Relaxed surfaces of SnSr2O4 (Pbam)

Miller indices refer to the conventional cell with roughly a = 6.1 Å, b = 10.1 Å, c = 3.4 Å. A slab's termination, or an adsorbate's site, needn't be the most stable one. Unless it was free, the lattice is the bulk crystal's, which may come from another functional.

A (111) slab (32 O, 8 Sn and 16 Sr atoms), relaxed in r2SCAN:
56
Lattice="6.9593 0 0 1.6333 10.5224 0 0 0 25.7997" pbc="T T F"
O 0.37 2.158 7.781
Sr 1.433 7.361 7.938
Sr 4.957 1.676 8.2
O 6.044 6.958 8.376
O 7.39 9.424 8.432
O 3.143 0.073 8.695
O 3.2 3.174 8.74
Sn 5.491 8.792 8.947
Sn 1.206 3.455 8.982
Sr 4.267 5.343 9.009
Sr 0.76 0.116 9.184
O 1.692 5.409 9.298
O 3.463 8.036 9.291
O 6.201 3.96 9.775
O 5.708 1.163 10.52
O 1.339 2.511 10.82
Sr 6.835 6.268 10.828
O 5.674 8.621 10.979
Sr 3.311 1.083 11.066
O 4.381 6.098 11.358
Sn 6.33 2.806 11.545
Sn 3.678 7.998 11.501
O 3.058 9.92 11.54
Sr 2.518 4.581 11.889
O 1.768 7.296 12.142
Sr 7.588 9.763 12.081
O 4.42 3.065 12.454
O 7.05 4.469 12.501
O 4.028 0.266 13.299
O 6.658 1.67 13.346
Sr 5.123 5.494 13.718
O 3.984 7.961 13.658
Sr 1.601 0.154 13.911
Sn 4.748 1.929 14.254
O 2.694 5.338 14.26
Sn 2.074 7.26 14.299
O 8.33 9.16 14.441
Sr 0.808 3.652 14.733
O 7.038 6.637 14.821
O 2.779 2.224 14.979
Sr 5.876 8.989 14.971
O 5.37 3.572 15.279
O 4.877 0.776 16.025
O 2.289 7.222 16.508
O 4.06 9.849 16.501
Sr 3.359 4.619 16.616
Sn 2.912 1.281 16.818
Sr 8.445 9.915 16.791
Sn 7.22 6.466 16.852
O 0.918 1.561 17.059
O 0.975 4.663 17.104
O 5.321 5.833 17.368
O 6.667 8.3 17.423
Sr 6.121 3.059 17.599
Sr 4.319 7.897 17.862
O 3.748 2.577 18.019

A (101) slab (32 O, 8 Sn and 16 Sr atoms), relaxed in r2SCAN:
56
Lattice="6.9593 0 0 0 10.1005 0 0 0 27.4141" pbc="T T F"
O 4.672 1.647 8.134
Sr 1.465 8.526 8.4
Sr 2.313 2.076 8.655
O 6.026 8.225 8.741
O 0.534 0.478 8.844
Sn 5.477 0.055 8.924
O 3.5 9.405 9.464
O 0.483 3.4 9.578
O 3.1 4.623 9.598
Sr 4.266 6.856 9.802
Sr 5.066 3.266 10.026
Sn 1.237 5.039 10.335
O 1.726 6.99 10.252
O 6.183 5.644 10.94
O 5.601 0.412 10.953
O 3.038 1.789 11.01
Sr 6.807 8.222 11.371
Sr 0.634 1.713 11.538
Sn 3.647 10.017 11.536
O 4.376 8.138 11.931
O 1.42 4.614 12.325
O 1.745 9.515 12.353
O 5.734 3.201 12.477
Sr 2.519 6.881 12.884
Sn 6.352 5.057 13.006
Sr 3.303 3.184 13.059
O 0.088 6.908 13.462
O 3.978 0.472 13.6
O 4.437 5.522 13.814
O 1.368 1.857 13.952
Sn 2.063 0.007 14.408
Sr 5.112 8.234 14.355
Sr 5.896 1.83 14.53
O 2.681 8.251 14.937
O 6.67 4.465 15.061
O 0.035 9.664 15.089
O 4.039 3.088 15.483
Sn 4.768 4.967 15.878
Sr 0.822 6.763 15.876
Sr 1.608 3.172 16.043
O 5.377 6.84 16.404
O 2.232 0.593 16.474
O 2.814 5.462 16.461
Sn 0.219 10.089 17.079
O 6.689 1.939 17.162
Sr 3.349 8.316 17.388
Sr 4.148 1.805 17.612
O 0.972 8.45 17.836
O 5.315 9.673 17.816
O 4.915 4.355 17.95
Sn 2.938 5.105 18.49
O 0.922 5.528 18.571
O 2.389 3.175 18.673
Sr 6.102 7.127 18.759
Sr 6.95 3.475 19.014
O 3.743 6.697 19.28

A (011) slab (32 O, 8 Sn and 16 Sr atoms), relaxed in r2SCAN:
56
Lattice="6.0881 0 0 0 10.6484 0 0 0 27.7737" pbc="T T F"
O 2.336 3.185 7.619
Sr 2.52 8.593 7.725
O 1.346 0.02 8.627
O 3.587 6.48 8.558
O 4.399 9.603 8.588
Sn 3.002 4.643 8.688
Sr 3.453 1.166 8.795
Sr 0.514 2.459 9.216
O 0.872 7.899 9.266
O 4.46 3.753 9.75
Sn 6.049 9.646 9.806
O 1.679 4.683 10.212
Sr 5.654 6.151 10.267
O 5.322 0.814 10.473
O 2.304 2.01 10.866
Sr 2.628 7.437 10.902
O 4.827 8.554 11.348
Sn 3.069 3.69 11.665
O 1.315 9.562 11.669
Sr 3.505 0.124 12.023
O 3.864 5.503 12.01
O 0.834 6.749 12.446
Sr 0.455 1.449 12.511
O 4.383 2.722 12.98
Sn 0.041 8.54 13.008
O 1.783 3.678 13.316
Sr 5.698 4.942 13.628
O 5.329 10.28 13.684
O 2.285 0.889 14.089
Sr 2.654 6.227 14.145
O 4.827 7.491 14.458
Sn 3.085 2.629 14.766
O 1.339 8.447 14.793
O 3.878 4.42 15.327
Sr 3.499 9.72 15.262
Sr 0.46 0.397 15.751
O 0.82 5.666 15.764
O 4.359 1.607 16.104
Sn 0.025 7.479 16.109
O 1.783 2.615 16.426
Sr 5.673 3.732 16.872
O 5.348 9.159 16.908
O 2.278 10.355 17.3
Sr 2.61 5.018 17.507
O 4.723 6.486 17.562
Sn 3.005 1.523 17.967
O 1.416 7.416 18.024
O 3.916 3.27 18.508
Sr 3.558 8.71 18.558
Sr 0.409 10.003 18.979
O 4.39 0.501 19.147
Sn 6.046 6.526 19.086
O 1.355 1.566 19.185
O 0.543 4.689 19.216
Sr 5.564 2.576 20.048
O 5.38 7.983 20.155

A (001) slab (32 O, 8 Sn and 16 Sr atoms), relaxed in r2SCAN:
56
Lattice="6.0881 0 0 0 10.1005 0 0 0 28.8859" pbc="T T F"
O 5.469 1.749 7.634
O 0.619 8.351 7.634
Sn 0 0 8.147
Sr 3.585 1.93 9.304
Sr 0.46 3.361 9.285
Sr 5.628 6.739 9.285
Sr 2.503 8.171 9.304
O 1.419 0.509 9.505
O 4.669 9.591 9.505
O 4.499 4.472 9.633
O 1.589 5.628 9.633
O 5.327 1.843 11.009
O 2.25 3.15 10.993
Sn 3.044 5.05 11.004
O 3.838 6.95 10.993
O 0.761 8.258 11.009
Sn 0 0 11.249
Sr 3.461 1.845 12.745
Sr 0.424 3.261 12.713
Sr 5.665 6.839 12.713
Sr 2.627 8.256 12.745
O 1.305 0.5 12.808
O 4.331 4.545 12.765
O 1.758 5.556 12.765
O 4.783 9.601 12.808
O 5.293 1.871 14.439
O 2.249 3.179 14.447
Sn 3.044 5.05 14.374
O 3.839 6.922 14.447
O 0.795 8.229 14.439
Sn 0 0 14.512
O 1.286 0.505 16.121
Sr 0.417 3.206 16.141
O 4.349 4.55 16.078
O 1.739 5.55 16.078
Sr 5.671 6.895 16.141
O 4.802 9.595 16.121
Sr 3.468 1.789 16.173
Sr 2.62 8.311 16.173
Sn 3.044 5.05 17.637
Sn 0 0 17.882
O 5.294 1.9 17.893
O 2.283 3.207 17.877
O 3.805 6.893 17.877
O 0.794 8.201 17.893
O 1.455 0.578 19.253
O 4.633 9.522 19.253
O 4.463 4.541 19.381
O 1.625 5.56 19.381
Sr 3.504 1.689 19.601
Sr 0.541 3.121 19.581
Sr 5.547 6.98 19.581
Sr 2.584 8.412 19.601
Sn 3.044 5.05 20.739
O 2.425 3.301 21.252
O 3.663 6.8 21.252
